Relaxed structures from a DFT study of O on C's site at the stacking fault (4,1) on (0001) in SiC (P63mc); 4H polytype

They can include metastable forms, forms that only their symmetry keeps from distorting, and reference structures, such as a clean host or a free molecule. Many lattices were held, and may come from another functional. Learned potentials proposed many of the starting structures, and made any amorphous part.

A periodic cell with the fault and a point defect at one site (107 C, 1 O and 108 Si atoms), relaxed in r2SCAN:
216
Lattice="9.2277 -5.3276 0 0 10.6552 0 0 0 22.6585" pbc="T T T"
Si 4.614 -2.663 -0.001
Si 7.691 -2.664 0.001
Si 0 0.001 0.001
Si 3.076 0 0
Si 6.152 0 0
Si 1.538 2.664 0.001
Si 4.614 2.665 0
Si 7.69 2.664 -0.001
Si 0.001 5.327 0.001
Si 3.076 5.328 0.001
Si 6.151 5.327 0
Si 1.538 7.993 0.001
C 4.617 -2.665 1.894
C 7.693 -2.665 1.897
C 0.003 0 1.897
C 3.079 -0.001 1.895
C 6.155 -0.001 1.895
C 1.541 2.663 1.897
C 4.617 2.663 1.895
C 7.693 2.664 1.894
C 0.004 5.327 1.897
C 3.078 5.327 1.897
C 6.153 5.325 1.896
C 1.541 7.992 1.896
Si 6.154 -3.554 2.517
Si 1.541 -0.887 2.52
Si 4.617 -0.89 2.515
Si 7.694 -0.889 2.518
Si 0.004 1.775 2.521
Si 3.079 1.775 2.515
Si 6.156 1.775 2.516
Si 1.542 4.438 2.521
Si 4.615 4.438 2.52
Si 7.692 4.438 2.518
Si 0.003 7.104 2.517
Si 3.079 7.103 2.518
C 1.544 -0.887 4.413
C 4.62 -0.893 4.404
C 7.696 -0.891 4.407
C 0.008 1.772 4.414
C 3.084 1.771 4.407
C 6.159 1.774 4.404
C 1.545 4.435 4.414
C 4.616 4.435 4.413
C 7.694 4.437 4.406
C 0.006 7.103 4.403
C 3.081 7.102 4.406
C 6.156 7.099 4.403
Si 3.082 -1.78 5.038
Si 6.158 -1.783 5.034
Si 1.549 0.888 5.041
Si 4.627 0.881 5.026
Si 7.699 0.886 5.034
Si 0.004 3.55 5.044
Si 3.081 3.543 5.041
Si 6.159 3.549 5.038
Si 1.542 6.216 5.038
Si 4.618 6.213 5.039
Si 7.692 6.212 5.038
Si 0.005 8.878 5.039
C 7.695 -4.443 6.928
C 3.082 -1.78 6.931
C 6.159 -1.785 6.925
C 4.633 0.877 6.925
C 7.702 0.887 6.925
C 0.006 3.548 6.937
C 6.159 3.548 6.931
C 1.543 6.213 6.927
C 4.617 6.209 6.932
C 0.007 8.879 6.932
C 1.562 0.893 6.959
C 3.084 3.528 6.959
Si 4.628 -0.903 7.55
Si 3.112 1.755 7.5
Si 7.688 -0.887 7.557
Si 0.001 1.771 7.559
Si 6.172 1.771 7.55
Si 1.542 4.442 7.559
Si 4.622 4.437 7.555
Si 7.698 4.442 7.56
Si 0.007 7.102 7.563
Si 3.078 7.096 7.56
Si 6.156 7.099 7.563
Si 1.543 9.762 7.555
O 3.308 1.642 9.339
C 9.184 -3.586 9.421
C 1.55 -0.86 9.438
C 4.622 -0.892 9.436
C 7.67 -0.878 9.43
C 6.159 1.771 9.436
C 9.223 1.789 9.447
C 4.595 4.412 9.438
C 7.685 4.44 9.443
C 1.545 4.495 9.42
C 3.072 7.106 9.443
C 6.137 7.1 9.446
Si 7.691 -2.644 10.091
Si 3.1 -0.071 10.077
Si 6.156 -0.002 10.067
Si 9.21 -0.014 10.091
Si 4.684 2.675 10.076
Si 7.693 2.672 10.074
Si 3.073 5.332 10.069
Si 6.149 5.324 10.075
Si 9.221 5.327 10.069
Si 1.539 7.996 10.076
Si 4.607 7.983 10.075
Si 1.09 2.923 10.256
C 3.071 0.024 11.929
C 4.59 2.653 11.928
C 9.222 -5.321 11.955
C 7.659 -2.67 11.973
C 6.146 0.003 11.956
C 9.216 0.027 11.974
C 1.538 2.662 12.018
C 7.678 2.671 11.956
C 3.066 5.328 11.955
C 6.139 5.328 11.956
C 1.53 8.001 11.955
C 4.602 7.997 11.957
Si 3.066 -1.771 12.569
Si 6.138 -1.778 12.592
Si 9.202 -1.762 12.56
Si 1.533 0.894 12.589
Si 4.608 0.89 12.584
Si 7.684 0.9 12.592
Si 3.067 3.551 12.588
Si 6.142 3.556 12.569
Si 9.218 3.555 12.584
Si 1.525 6.226 12.588
Si 4.605 6.221 12.584
Si 7.673 6.22 12.588
C 3.066 -1.764 14.461
C 6.14 -1.768 14.476
C 9.209 -1.766 14.473
C 1.528 0.889 14.471
C 4.603 0.893 14.466
C 7.676 0.894 14.476
C 3.07 3.558 14.471
C 6.136 3.554 14.461
C 9.218 3.555 14.47
C 1.532 6.221 14.473
C 4.605 6.221 14.469
C 7.681 6.217 14.473
Si 6.144 -3.546 15.098
Si 9.217 -3.543 15.097
Si 4.605 -0.882 15.101
Si 7.679 -0.882 15.106
Si 3.065 1.781 15.095
Si 6.141 1.78 15.101
Si 9.219 1.778 15.098
Si 1.524 4.444 15.097
Si 4.603 4.446 15.101
Si 7.68 4.443 15.098
Si 3.068 7.109 15.098
Si 1.526 9.772 15.101
C 6.145 -3.548 16.994
C 9.221 -3.548 16.994
C 4.605 -0.883 16.994
C 7.681 -0.883 16.999
C 3.069 1.779 16.992
C 6.143 1.781 16.995
C 9.221 1.779 16.994
C 1.532 4.443 16.994
C 4.608 4.444 16.994
C 7.681 4.441 16.993
C 3.07 7.11 16.992
C 1.531 9.77 16.994
Si 7.684 -4.437 17.621
Si 3.069 -1.772 17.623
Si 6.145 -1.772 17.624
Si 9.221 -1.772 17.622
Si 1.531 0.891 17.621
Si 4.606 0.892 17.622
Si 7.682 0.891 17.624
Si 3.069 3.555 17.621
Si 6.145 3.555 17.624
Si 9.221 3.554 17.622
Si 1.532 6.219 17.621
Si 4.608 6.22 17.622
C 7.686 -4.438 19.517
C 3.072 -1.774 19.518
C 6.148 -1.774 19.519
C 9.225 -1.774 19.518
C 1.535 0.89 19.517
C 4.61 0.89 19.517
C 7.686 0.891 19.518
C 3.073 3.553 19.516
C 6.148 3.554 19.518
C 9.224 3.554 19.517
C 1.535 6.218 19.517
C 4.61 6.218 19.517
Si 6.149 -3.55 20.141
Si 9.225 -3.55 20.14
Si 1.534 -0.886 20.14
Si 4.611 -0.886 20.141
Si 7.687 -0.886 20.141
Si 3.073 1.778 20.14
Si 6.149 1.778 20.141
Si 9.225 1.778 20.14
Si 1.535 4.441 20.14
Si 4.61 4.442 20.14
Si 7.687 4.442 20.14
Si 3.073 7.105 20.14
C 6.152 -3.551 22.03
C 1.537 -0.887 22.029
C 4.614 -0.887 22.029
C 7.69 -0.888 22.03
C 0 1.776 22.03
C 3.075 1.777 22.03
C 6.151 1.776 22.029
C 1.538 4.44 22.029
C 4.613 4.44 22.029
C 7.689 4.44 22.03
C 0 7.104 22.03
C 3.075 7.104 22.03

A periodic cell with the fault and a point defect at one site (107 C, 1 O and 108 Si atoms), relaxed in r2SCAN:
216
Lattice="9.2277 -5.3276 0 0 10.6552 0 0 0 22.6585" pbc="T T T"
Si 6.15 -0.002 -0.001
Si 9.227 -0.003 -0.002
Si 4.612 2.661 -0.001
Si 7.688 2.661 -0.001
Si 3.075 5.325 -0.001
Si 6.149 5.325 -0.001
Si 4.612 7.99 -0.002
C 7.685 -2.668 1.892
C 3.071 -0.004 1.893
C 6.147 -0.004 1.895
C 9.224 -0.006 1.894
C 1.533 2.66 1.893
C 4.609 2.66 1.895
C 7.684 2.658 1.895
C 3.072 5.323 1.895
C 6.146 5.323 1.895
C 9.222 5.323 1.893
C 1.534 7.987 1.892
C 4.608 7.989 1.894
Si 9.221 -3.556 2.513
Si 4.609 -0.891 2.518
Si 7.685 -0.893 2.516
Si 3.07 1.771 2.513
Si 6.146 1.771 2.519
Si 9.223 1.77 2.515
Si 1.534 4.434 2.518
Si 4.608 4.435 2.519
Si 7.684 4.435 2.516
Si 3.071 7.1 2.516
Si 6.146 7.1 2.515
Si 1.532 9.762 2.513
C 9.217 -3.557 4.402
C 4.605 -0.89 4.411
C 7.682 -0.894 4.404
C 3.065 1.768 4.405
C 6.141 1.769 4.412
C 9.221 1.768 4.401
C 1.533 4.431 4.411
C 4.604 4.432 4.412
C 7.68 4.433 4.405
C 3.068 7.098 4.404
C 6.143 7.1 4.401
C 1.529 9.759 4.402
Si 6.144 -1.781 5.037
Si 9.218 -1.782 5.035
Si 1.522 0.878 5.023
Si 4.6 0.885 5.039
Si 7.684 0.881 5.036
Si 3.067 3.539 5.039
Si 6.144 3.546 5.042
Si 9.218 3.542 5.032
Si 1.53 6.21 5.037
Si 4.606 6.212 5.036
Si 7.678 6.211 5.032
Si 3.067 8.872 5.036
C 6.141 -1.779 6.93
C 9.217 -1.783 6.929
C 1.514 0.873 6.923
C 7.681 0.881 6.925
C 6.142 3.545 6.935
C 9.217 3.539 6.923
C 1.53 6.206 6.93
C 4.605 6.21 6.925
C 7.674 6.211 6.923
C 3.066 8.872 6.929
C 4.585 0.889 6.957
C 3.064 3.525 6.957
Si 9.203 -3.559 7.547
Si 3.035 1.752 7.498
Si 1.521 9.748 7.547
Si 4.605 -0.897 7.553
Si 7.678 -0.89 7.558
Si 6.148 1.768 7.557
Si 9.219 1.767 7.562
Si 1.526 4.435 7.553
Si 4.606 4.438 7.557
Si 7.687 4.437 7.554
Si 3.069 7.092 7.558
Si 6.141 7.099 7.562
O 2.837 1.637 9.334
C 9.216 -3.561 9.433
C 6.151 -3.542 9.445
C 4.596 -0.863 9.436
C 7.691 -0.891 9.441
C 6.191 1.737 9.417
C 1.552 4.41 9.436
C 7.706 4.448 9.426
C 4.601 4.49 9.417
C 0.01 7.096 9.445
C 3.075 7.104 9.441
C 1.526 9.76 9.433
Si 7.681 -2.659 10.072
Si 3.048 -0.072 10.073
Si 6.154 -0.004 10.065
Si 9.227 -0.007 10.074
Si 1.464 2.674 10.072
Si 7.68 2.682 10.089
Si 3.075 5.329 10.066
Si 6.165 5.308 10.089
Si 9.22 5.321 10.067
Si 1.539 7.979 10.072
Si 4.609 7.992 10.074
Si 5.07 2.926 10.261
C 3.076 0.022 11.926
C 1.559 2.65 11.926
C 4.617 -2.657 11.954
C 7.698 -2.66 11.954
C 0.002 -0.001 11.955
C 6.155 0.004 11.952
C 4.609 2.658 12.018
C 7.717 2.653 11.972
C 0.01 5.324 11.954
C 3.082 5.325 11.953
C 6.158 5.354 11.972
C 1.547 7.994 11.954
Si 7.691 -4.431 12.59
Si 3.082 -1.774 12.567
Si 6.158 -1.776 12.581
Si 1.539 0.886 12.581
Si 4.616 0.891 12.586
Si 7.703 0.889 12.587
Si 3.082 3.549 12.586
Si 0.006 3.553 12.566
Si 6.175 3.563 12.556
Si 1.543 6.217 12.581
Si 4.623 6.224 12.586
Si 0.01 8.873 12.59
C 7.701 -4.437 14.474
C 3.083 -1.767 14.459
C 6.159 -1.776 14.467
C 1.546 0.891 14.463
C 4.621 0.886 14.469
C 7.695 0.886 14.471
C 0.013 3.55 14.459
C 3.08 3.555 14.469
C 6.168 3.559 14.47
C 1.544 6.219 14.467
C 4.617 6.218 14.471
C 0.01 8.884 14.474
Si 6.159 -3.552 15.096
Si 1.545 -0.885 15.099
Si 4.623 -0.886 15.099
Si 7.697 -0.888 15.095
Si 0.008 1.777 15.098
Si 3.085 1.779 15.092
Si 6.16 1.782 15.095
Si 1.547 4.444 15.098
Si 4.625 4.441 15.094
Si 7.698 4.442 15.104
Si 0.005 7.106 15.096
Si 3.081 7.106 15.095
C 6.158 -3.552 16.992
C 1.545 -0.886 16.992
C 4.619 -0.888 16.992
C 7.697 -0.889 16.99
C 0.007 1.778 16.992
C 3.081 1.777 16.989
C 6.157 1.776 16.991
C 1.542 4.441 16.992
C 4.619 4.44 16.991
C 7.697 4.442 16.998
C 0.005 7.105 16.992
C 3.08 7.107 16.99
Si 7.696 -4.439 17.621
Si 3.081 -1.775 17.621
Si 6.157 -1.777 17.619
Si 1.544 0.89 17.62
Si 4.619 0.889 17.619
Si 7.694 0.888 17.618
Si 0.006 3.553 17.621
Si 3.081 3.553 17.619
Si 6.157 3.552 17.62
Si 1.542 6.218 17.619
Si 4.618 6.216 17.618
Si 0.006 8.881 17.621
C 7.692 -4.44 19.516
C 3.078 -1.776 19.516
C 6.154 -1.776 19.515
C 1.54 0.888 19.515
C 4.616 0.887 19.515
C 7.692 0.887 19.514
C 0.003 3.551 19.516
C 3.078 3.551 19.514
C 6.154 3.551 19.516
C 1.541 6.215 19.515
C 4.616 6.215 19.514
C 0.003 8.878 19.516
Si 6.153 -3.553 20.138
Si 1.54 -0.889 20.138
Si 4.616 -0.889 20.138
Si 7.692 -0.889 20.138
Si 0.002 1.775 20.139
Si 3.078 1.775 20.138
Si 6.154 1.775 20.138
Si 1.54 4.439 20.138
Si 4.616 4.438 20.138
Si 7.691 4.439 20.138
Si 0.002 7.102 20.138
Si 3.078 7.102 20.138
C 9.227 -3.554 22.027
C 4.613 -0.89 22.027
C 7.688 -0.89 22.027
C 3.075 1.774 22.027
C 6.151 1.773 22.028
C 9.226 1.773 22.027
C 1.537 4.438 22.027
C 4.613 4.437 22.028
C 7.688 4.437 22.028
C 3.075 7.101 22.027
C 6.15 7.101 22.027
C 1.537 9.765 22.027
Si 7.688 -2.666 22.656
Si 3.075 -0.003 22.656
Si 1.536 2.662 22.656
Si 9.226 5.325 22.656
Si 1.536 7.989 22.656

A periodic cell with the fault and a point defect at one site (107 C, 1 O and 108 Si atoms), relaxed in r2SCAN:
216
Lattice="9.2277 -5.3276 0 0 10.6552 0 0 0 22.6585" pbc="T T T"
Si 4.621 -2.661 -0.002
Si 7.699 -2.661 0.002
Si 0.008 0.004 0.002
Si 3.082 0.004 0
Si 6.159 0.003 -0.002
Si 1.544 2.667 0
Si 4.621 2.668 -0.002
Si 7.698 2.669 -0.001
Si 0.006 5.333 -0.001
Si 3.082 5.332 -0.002
Si 6.16 5.332 -0.002
Si 1.545 7.998 0.002
C 4.629 -2.659 1.89
C 7.709 -2.658 1.897
C 0.016 0.009 1.897
C 3.09 0.008 1.893
C 6.165 0.007 1.89
C 1.552 2.672 1.893
C 4.628 2.672 1.889
C 7.706 2.674 1.89
C 0.012 5.339 1.89
C 3.088 5.336 1.89
C 6.169 5.337 1.89
C 1.553 8.005 1.897
Si 6.17 -3.543 2.516
Si 1.554 -0.873 2.528
Si 4.628 -0.884 2.511
Si 7.705 -0.88 2.516
Si 0.021 1.782 2.528
Si 3.091 1.785 2.516
Si 6.17 1.786 2.51
Si 1.549 4.45 2.511
Si 7.706 4.449 2.518
Si 4.631 4.45 2.509
Si 0.017 7.115 2.516
Si 3.09 7.113 2.516
C 6.18 -3.537 4.403
C 1.562 -0.862 4.424
C 4.633 -0.882 4.393
C 7.711 -0.877 4.403
C 0.034 1.784 4.424
C 3.107 1.794 4.402
C 6.181 1.79 4.392
C 1.552 4.453 4.394
C 4.641 4.458 4.391
C 7.714 4.453 4.405
C 0.026 7.12 4.403
C 3.096 7.116 4.403
Si 7.717 -4.427 5.042
Si 3.096 -1.763 5.038
Si 6.17 -1.761 5.035
Si 4.647 0.895 5.012
Si 7.719 0.9 5.026
Si 0.021 3.563 5.038
Si 3.099 3.577 5.012
Si 6.174 3.565 5.028
Si 1.56 6.224 5.035
Si 4.639 6.235 5.025
Si 0.025 8.897 5.042
Si 1.588 0.917 5.081
C 7.723 -4.426 6.936
C 3.095 -1.763 6.934
C 6.168 -1.755 6.934
C 4.689 0.883 6.883
C 7.737 0.897 6.913
C 0.021 3.561 6.934
C 3.109 3.619 6.882
C 6.173 3.564 6.921
C 1.565 6.22 6.934
C 4.646 6.252 6.912
C 0.028 8.901 6.936
C 1.64 0.947 7.018
Si 4.623 -0.864 7.549
Si 6.204 1.774 7.528
Si 1.563 4.436 7.549
Si 4.639 4.486 7.528
Si 6.175 -3.528 7.551
Si 1.57 -0.864 7.573
Si 7.709 -0.875 7.55
Si 0.037 1.792 7.573
Si 3.287 1.898 7.578
Si 7.708 4.45 7.553
Si 0.032 7.112 7.551
Si 3.097 7.114 7.55
C 6.127 -3.525 9.44
C 7.677 -0.891 9.44
C 6.209 1.76 9.41
C 7.677 4.432 9.441
C 4.629 4.497 9.409
C 0.011 7.069 9.44
C 3.067 7.094 9.44
C 9.158 -3.562 9.459
C 4.557 -0.829 9.453
C 1.561 4.361 9.453
C 1.494 9.711 9.458
Si 4.643 2.681 9.84
O 2.593 1.496 9.867
Si 7.646 -2.657 10.075
Si 6.142 0.012 10.066
Si 9.223 -0.031 10.072
Si 7.702 2.649 10.063
Si 3.082 5.313 10.065
Si 6.145 5.345 10.063
Si 9.196 5.309 10.078
Si 1.523 7.95 10.075
Si 4.585 8.003 10.072
Si 2.965 -0.11 10.177
Si 1.388 2.623 10.177
C 4.558 2.631 11.836
C 7.672 2.65 11.947
C 6.131 5.318 11.947
C 7.659 -2.67 11.966
C 3.043 -0.051 12.019
C 6.132 -0.007 11.951
C 9.208 -0.016 11.961
C 1.478 2.661 12.019
C 3.06 5.314 11.951
C 9.204 5.314 11.964
C 1.517 7.967 11.966
C 4.59 7.982 11.961
Si 6.108 3.526 12.527
Si 6.125 -1.781 12.587
Si 9.183 -1.778 12.619
Si 1.505 0.869 12.615
Si 4.586 0.879 12.556
Si 7.669 0.879 12.578
Si 3.054 3.531 12.556
Si 9.206 3.535 12.586
Si 1.52 6.195 12.587
Si 4.596 6.202 12.578
Si 7.664 6.205 12.586
Si 3.052 8.841 12.619
C 6.123 3.535 14.436
C 6.13 -1.782 14.473
C 9.198 -1.783 14.493
C 1.514 0.874 14.49
C 4.594 0.883 14.454
C 7.672 0.878 14.467
C 3.062 3.537 14.454
C 9.209 3.538 14.471
C 1.522 6.2 14.473
C 4.596 6.204 14.467
C 7.669 6.206 14.471
C 3.055 8.857 14.493
Si 9.205 -3.562 15.113
Si 4.594 -0.894 15.1
Si 7.666 -0.893 15.111
Si 3.06 1.767 15.098
Si 6.131 1.768 15.09
Si 9.211 1.763 15.101
Si 1.523 4.425 15.1
Si 4.597 4.426 15.089
Si 7.664 4.425 15.087
Si 3.06 7.085 15.111
Si 6.132 7.095 15.101
Si 1.517 9.753 15.113
C 9.214 -3.559 17
C 4.602 -0.891 16.993
C 7.676 -0.892 17
C 3.066 1.77 16.992
C 6.14 1.771 16.986
C 9.217 1.768 16.993
C 1.529 4.431 16.993
C 4.604 4.432 16.986
C 7.675 4.431 16.985
C 3.066 7.093 17
C 6.14 7.098 16.993
C 1.525 9.759 17
Si 6.14 -1.78 17.625
Si 9.217 -1.781 17.625
Si 1.528 0.882 17.625
Si 4.604 0.884 17.622
Si 7.678 0.884 17.624
Si 3.068 3.545 17.622
Si 6.141 3.546 17.619
Si 9.215 3.545 17.622
Si 1.528 6.207 17.625
Si 4.605 6.207 17.623
Si 7.677 6.208 17.622
Si 3.066 8.873 17.625
C 6.148 -1.778 19.517
C 9.225 -1.777 19.517
C 1.536 0.887 19.516
C 4.612 0.887 19.515
C 7.687 0.888 19.516
C 3.074 3.55 19.515
C 6.149 3.55 19.513
C 9.224 3.551 19.515
C 1.535 6.213 19.517
C 4.612 6.213 19.516
C 7.687 6.213 19.515
C 3.074 8.878 19.517
Si 9.226 -3.553 20.141
Si 4.612 -0.889 20.141
Si 7.688 -0.889 20.141
Si 3.075 1.775 20.14
Si 6.15 1.776 20.14
Si 9.226 1.776 20.141
Si 1.537 4.438 20.141
Si 4.613 4.438 20.14
Si 7.688 4.439 20.14
Si 3.075 7.102 20.14
Si 6.151 7.102 20.14
Si 1.536 9.767 20.14
C 6.159 -3.548 22.026
C 1.543 -0.884 22.027
C 4.619 -0.885 22.027
C 7.695 -0.885 22.027
C 0.006 1.778 22.027
C 3.081 1.779 22.026
C 6.158 1.779 22.026
C 1.543 4.442 22.027
C 4.62 4.443 22.026
C 7.696 4.443 22.026
C 0.007 7.108 22.027
C 3.081 7.107 22.027

A periodic cell with the fault and a point defect at one site (107 C, 1 O and 108 Si atoms), relaxed in r2SCAN:
216
Lattice="9.2277 -5.3276 0 0 10.6552 0 0 0 22.6585" pbc="T T T"
Si 7.667 -2.663 0.016
Si 3.06 -0.005 0.007
Si 9.213 -0.007 0.002
Si 1.523 2.658 0.006
Si 4.597 2.659 0.001
Si 7.674 2.659 -0.001
Si 3.062 5.322 0
Si 6.135 5.324 0.003
Si 9.211 5.323 0.012
Si 1.522 7.981 0.015
Si 4.596 7.991 -0.002
C 7.676 -2.664 1.905
C 3.067 -0.004 1.9
C 6.141 -0.002 1.893
C 9.218 -0.005 1.896
C 1.53 2.66 1.899
C 4.605 2.661 1.895
C 7.679 2.66 1.894
C 3.068 5.324 1.894
C 6.142 5.326 1.897
C 9.217 5.324 1.904
C 1.527 7.984 1.904
C 4.602 7.992 1.894
Si 9.218 -3.554 2.522
Si 4.605 -0.89 2.52
Si 7.679 -0.889 2.521
Si 3.068 1.773 2.52
Si 6.142 1.773 2.519
Si 9.217 1.771 2.521
Si 1.53 4.437 2.519
Si 4.606 4.437 2.519
Si 7.68 4.436 2.521
Si 3.067 7.1 2.521
Si 6.14 7.102 2.521
Si 1.529 9.763 2.523
C 9.224 -3.553 4.409
C 4.611 -0.89 4.407
C 7.686 -0.889 4.408
C 3.073 1.774 4.408
C 6.149 1.774 4.407
C 9.223 1.774 4.408
C 1.536 4.438 4.407
C 4.611 4.438 4.407
C 7.686 4.437 4.408
C 3.073 7.101 4.408
C 6.147 7.101 4.408
C 1.535 9.765 4.409
Si 6.149 -1.778 5.038
Si 9.226 -1.777 5.037
Si 1.536 0.886 5.038
Si 4.612 0.886 5.037
Si 7.687 0.886 5.038
Si 9.225 3.55 5.038
Si 3.074 3.55 5.037
Si 6.15 3.55 5.038
Si 1.536 6.214 5.037
Si 4.611 6.214 5.038
Si 7.687 6.214 5.038
Si 3.074 8.877 5.038
C 7.693 -4.441 6.932
C 3.079 -1.777 6.931
C 6.155 -1.777 6.93
C 1.541 0.886 6.931
C 4.618 0.887 6.931
C 7.693 0.886 6.93
C 0.005 3.55 6.929
C 3.08 3.551 6.93
C 6.156 3.552 6.932
C 1.541 6.215 6.931
C 4.617 6.215 6.931
C 0.003 8.878 6.932
Si 6.156 -3.553 7.555
Si 1.542 -0.889 7.555
Si 4.618 -0.889 7.554
Si 7.696 -0.891 7.551
Si 0.005 1.774 7.554
Si 3.08 1.775 7.553
Si 6.157 1.775 7.553
Si 1.543 4.438 7.552
Si 4.619 4.44 7.553
Si 7.695 4.44 7.558
Si 0.004 7.102 7.554
Si 3.08 7.103 7.554
C 6.16 -3.552 9.443
C 1.546 -0.889 9.444
C 4.624 -0.888 9.442
C 7.703 -0.891 9.435
C 0.01 1.775 9.443
C 3.085 1.775 9.441
C 6.163 1.776 9.44
C 1.549 4.439 9.44
C 4.624 4.441 9.44
C 7.701 4.442 9.448
C 0.008 7.103 9.443
C 3.084 7.105 9.441
Si 4.623 -2.664 10.069
Si 7.7 -2.665 10.066
Si 0.014 0.002 10.076
Si 3.084 -0.001 10.066
Si 6.169 -0.003 10.056
Si 1.548 2.663 10.066
Si 4.626 2.665 10.061
Si 7.701 2.665 10.071
Si 0.012 5.326 10.065
Si 3.087 5.33 10.063
Si 6.162 5.328 10.071
Si 1.546 7.991 10.07
C 6.181 -0.007 11.937
C 4.629 2.663 11.947
C 3.091 5.333 11.949
C 4.625 -2.663 11.959
C 7.704 -2.667 11.954
C 0.021 0.005 11.973
C 3.091 0 11.955
C 1.551 2.665 11.955
C 7.705 2.667 11.961
C 0.017 5.325 11.952
C 6.166 5.329 11.96
C 1.548 7.992 11.959
Si 4.649 0.876 12.544
Si 7.704 -4.439 12.589
Si 3.085 -1.776 12.585
Si 6.169 -1.779 12.577
Si 1.562 0.897 12.594
Si 7.712 0.888 12.576
Si 0.011 3.551 12.58
Si 3.09 3.56 12.562
Si 6.164 3.554 12.584
Si 1.552 6.215 12.581
Si 4.627 6.216 12.585
Si 0.016 8.883 12.594
C 4.673 0.865 14.413
C 3.09 3.563 14.448
C 7.707 -4.438 14.475
C 3.081 -1.773 14.474
C 6.169 -1.78 14.466
C 1.588 0.916 14.517
C 7.72 0.889 14.461
C 0.008 3.549 14.466
C 6.162 3.554 14.474
C 1.555 6.213 14.468
C 4.624 6.215 14.473
C 0.021 8.892 14.484
Si 3.183 1.794 14.973
Si 6.159 -3.554 15.106
Si 1.557 -0.866 15.135
Si 4.629 -0.898 15.076
Si 7.702 -0.885 15.101
Si 0.008 1.784 15.126
Si 6.194 1.775 15.088
Si 1.541 4.435 15.092
Si 4.622 4.442 15.118
Si 7.701 4.444 15.11
Si 0.024 7.109 15.106
Si 3.085 7.105 15.106
O 3.686 1.951 16.615
C 9.139 -3.54 17.004
C 4.601 -0.867 16.971
C 7.679 -0.881 16.993
C 1.538 -0.822 17.023
C 6.233 1.775 16.986
C 1.522 4.415 16.977
C 4.57 4.416 17.013
C 7.681 4.446 17
C 0.026 7.111 16.996
C 3.065 7.118 16.996
C 6.111 7.101 16.996
Si 6.14 -1.776 17.619
Si 9.2 -1.783 17.624
Si 3.052 -1.749 17.63
Si 4.727 0.881 17.571
Si 7.731 0.89 17.628
Si 2.991 3.433 17.632
Si 6.144 3.557 17.621
Si 1.547 6.206 17.621
Si 4.581 6.202 17.629
Si 7.648 6.219 17.632
Si 0.007 8.904 17.634
Si 1.457 1.002 17.753
C 6.128 -1.775 19.512
C 9.206 -1.786 19.521
C 4.573 0.905 19.456
C 7.674 0.882 19.519
C 3.057 3.529 19.52
C 9.205 3.541 19.525
C 6.136 3.551 19.514
C 1.522 6.205 19.515
C 4.587 6.211 19.522
C 7.654 6.214 19.526
C 3.049 8.882 19.522
C 1.461 0.86 19.621
Si 4.586 -0.885 20.125
Si 7.671 -0.893 20.144
Si 3.025 1.761 20.143
Si 6.131 1.78 20.128
Si 9.212 1.768 20.145
Si 1.519 4.428 20.139
Si 4.593 4.432 20.138
Si 7.671 4.438 20.146
Si 3.054 7.1 20.144
Si 6.122 7.101 20.146
Si 9.18 -3.559 20.181
Si 1.5 9.751 20.175
C 4.597 -0.883 22.017
C 7.671 -0.892 22.031
C 3.063 1.767 22.033
C 6.132 1.771 22.018
C 9.213 1.769 22.032
C 1.524 4.432 22.028
C 4.599 4.434 22.028
C 7.674 4.436 22.033
C 3.058 7.1 22.031
C 6.132 7.103 22.033
C 9.198 -3.549 22.058
C 1.522 9.751 22.055
Si 6.135 -0.001 22.656
